Relaxed surfaces of ScVO4 (P-1)

Miller indices refer to the conventional cell with roughly a = 4.7 Å, b = 5.0 Å, c = 5.4 Å, alpha = 96.5°, beta = 97.0°, gamma = 93.5°. A slab's termination, or an adsorbate's site, needn't be the most stable one. Unless it was free, the lattice is the bulk crystal's, which may come from another functional.

A (001) slab (16 O, 4 Sc and 4 V atoms), relaxed in r2SCAN+rVV10:
24
Lattice="4.744 0 0 -0.3093 5.0435 0 0 0 24.4962" pbc="T T F"
O 1.109 2.765 7.421
O 2.997 4.85 7.455
Sc 4.639 1.355 8.233
V 2.098 3.798 8.382
O 3.199 2.473 9.01
O 0.673 4.869 8.978
O 0.683 2.006 10.101
O 2.609 4.479 10.155
V 1.593 0.594 10.703
Sc 3.848 3.066 11.022
O 2.785 1.413 11.683
O 0.184 4.827 11.689
O 0.29 2.293 12.814
O 2.582 3.922 12.807
Sc 3.972 0.64 13.474
V 1.482 3.111 13.793
O 0.158 4.27 14.341
O 2.393 1.7 14.395
O 4.621 1.233 15.487
O 2.094 3.88 15.518
V 0.668 4.952 16.114
Sc 3.181 2.351 16.263
O -0.231 3.899 17.041
O 1.967 0.94 17.075

A (-111) slab (32 O, 8 Sc and 8 V atoms), relaxed in r2SCAN+rVV10:
48
Lattice="6.7637 0 0 -2.1662 6.357 0 0 0 26.0543" pbc="T T F"
O 1.178 2.508 7.383
O 0.305 5.458 7.57
O 3.891 1.31 7.949
O 3.09 5.148 8.209
O 5.277 3.556 8.398
Sc 3.032 3.137 8.509
V 1.543 6.127 8.534
V 0.066 2.699 8.603
Sc -1.487 5.615 8.686
O -0.185 1.127 9.248
O 1.158 3.588 9.629
O 2.254 0.031 9.727
O 2.246 6.303 10.424
O 3.387 2.868 10.53
O 4.744 5.185 10.8
O -0.761 2.798 11.341
V 2.912 0.29 11.483
Sc 5.994 0.735 11.452
V 4.517 3.71 11.59
O 1.409 1.221 11.694
Sc 1.409 3.263 11.67
O 0.518 5.154 12.254
O 4.044 1.203 12.516
O 3.005 4.087 12.647
O 5.128 3.951 13.407
O 6.255 0.478 13.538
O 0.851 2.884 13.8
O 2.126 0.46 14.36
Sc -0.04 4.774 14.384
V 3.616 4.328 14.464
Sc 4.305 0.946 14.602
V 0.624 1.391 14.571
O 2.13 5.24 14.713
O 3.389 2.853 15.254
O 4.746 5.17 15.524
O 5.887 1.735 15.63
O 1.281 1.65 16.327
O 0.212 4.45 16.426
O 3.72 0.554 16.807
Sc 2.856 2.423 17.369
V -0.174 1.911 17.521
Sc -1.663 4.901 17.545
V 1.304 5.339 17.452
O 2.856 4.482 17.656
O 5.043 2.89 17.845
O 6.408 0.371 18.105
O 1.064 2.58 18.484
O 0.191 5.53 18.671

A (010) slab (24 O, 6 Sc and 6 V atoms), relaxed in r2SCAN+rVV10:
36
Lattice="4.744 0 0 0.6794 5.4062 0 0 0 29.4957" pbc="T T F"
O 2.009 2.981 7.462
O 1.159 0.392 7.676
V 2.068 1.589 8.407
Sc 0.823 4.293 8.691
O 3.59 0.869 8.955
O 1.299 2.398 9.781
O 3.812 3.622 9.766
O 1.652 5.162 10.283
Sc 4.458 1.521 10.735
V 2.932 4.231 11.129
O 3.972 5.365 11.82
O 3.329 2.663 12.012
O 1.528 3.976 12.476
O 0.86 1.294 12.634
V 1.916 2.384 13.353
Sc 5.038 5.05 13.718
O 3.166 1.447 14.199
O 1.021 3.093 14.698
O 3.475 4.186 14.798
O 0.65 0.425 15.297
Sc 4.202 2.228 15.778
V 2.579 4.894 16.143
O 2.956 0.578 16.861
O 2.968 3.302 17.02
O 1.166 4.616 17.484
O 0.524 1.913 17.676
V 1.564 3.047 18.367
Sc 4.103 0.351 18.76
O 2.843 2.116 19.213
O 0.683 3.656 19.73
O 3.197 4.88 19.714
O 0.226 1.003 20.54
Sc 3.672 2.985 20.804
V 1.748 0.283 21.089
O 2.657 1.48 21.82
O 2.487 4.297 22.034

A (001) slab (24 O, 6 Sc and 6 V atoms), relaxed in r2SCAN+rVV10 with the first 16 atoms held:
36
Lattice="4.744 0 0 -0.3093 5.0435 0 0 0 29.8609" pbc="T T F"
O 0.186 4.86 11.632
O 2.794 1.386 11.682
O 0.281 2.32 12.815
O 2.581 3.89 12.864
Sc 3.963 0.667 13.413
V 1.508 3.054 13.854
O 0.136 4.328 14.313
O 2.417 1.638 14.415
O -0.02 1.399 15.446
O 1.951 3.752 15.548
V 0.579 5.027 16.006
Sc 3.177 2.369 16.448
O 2.115 0.717 17.046
O 4.25 4.191 16.997
O 4.346 1.651 18.179
O 1.902 3.221 18.229
O 1.143 2.79 7.399
O 3.059 4.843 7.451
Sc -0.071 1.383 8.206
V 2.141 3.803 8.372
O 0.727 4.913 8.933
O 3.215 2.459 9.004
O 0.706 2.034 10.082
O 2.617 4.454 10.159
V 1.607 0.605 10.661
Sc 3.863 3.054 11.036
Sc 2.968 5.027 18.825
V 0.79 2.432 19.199
O 4.214 3.626 19.702
O 1.69 1.003 19.779
O 3.925 0.578 20.857
O 1.36 3.167 20.928
V -0.054 4.277 21.489
Sc 2.468 1.654 21.655
O 3.772 3.237 22.41
O 1.253 0.247 22.462

A (-111) slab (48 O, 12 Sc and 12 V atoms), relaxed in r2SCAN+rVV10 with the first 24 atoms held:
72
Lattice="6.7637 0 0 -2.1662 6.357 0 0 0 32.0249" pbc="T T F"
O 5.13 3.977 13.421
O 6.263 0.51 13.538
O 0.854 2.873 13.834
O 2.12 0.455 14.386
V 3.59 4.315 14.452
Sc -0.046 4.759 14.466
Sc 4.266 0.941 14.573
V 0.631 1.385 14.587
O 2.1 5.245 14.654
O 3.366 2.827 15.206
O 4.721 5.19 15.502
O 5.854 1.723 15.619
O 1.217 1.639 16.406
O 0.184 4.529 16.523
O 3.704 0.535 16.819
V -0.323 1.977 17.438
O 2.804 4.473 17.371
Sc 2.804 2.421 17.452
O 4.951 2.907 17.639
Sc 4.951 4.96 17.559
V 1.315 5.404 17.573
O 6.217 0.489 18.191
O 0.808 2.852 18.487
O -0.225 5.742 18.604
O 1.185 2.5 7.387
O 0.314 5.452 7.575
O 3.904 1.304 7.949
O 3.1 5.144 8.209
O 5.287 3.556 8.399
Sc 3.048 3.132 8.516
V 1.555 6.122 8.537
V 0.074 2.696 8.605
Sc -1.48 5.613 8.686
O -0.182 1.127 9.255
O 1.166 3.584 9.633
O 2.259 0.035 9.726
O 2.25 6.288 10.426
O 3.407 2.871 10.529
O 4.756 5.188 10.804
O -0.75 2.796 11.358
V 2.909 0.276 11.482
Sc 5.998 0.733 11.45
V 4.53 3.714 11.599
O 1.417 1.223 11.704
Sc 1.407 3.264 11.671
O 0.513 5.154 12.264
O 4.045 1.195 12.511
O 3.007 4.074 12.637
O 1.897 5.645 19.388
O 3.026 2.167 19.514
O 4.392 4.565 19.761
O 5.654 2.139 20.321
Sc 5.664 0.098 20.353
V 0.375 6.005 20.426
V 4.162 3.086 20.543
Sc 1.073 2.629 20.575
O 1.057 0.566 20.667
O 0.149 4.531 21.221
O 3.664 0.491 21.496
O 2.654 3.431 21.599
O 4.812 3.327 22.299
O 3.738 6.135 22.392
O 0.49 2.235 22.77
Sc -0.379 4.106 23.339
V 0.233 0.666 23.42
Sc 4.023 0.23 23.509
V 3.35 3.597 23.488
O -0.383 6.163 23.626
O 1.804 4.575 23.816
O 3.167 2.058 24.076
O 4.59 4.267 24.45
O 5.886 0.862 24.638
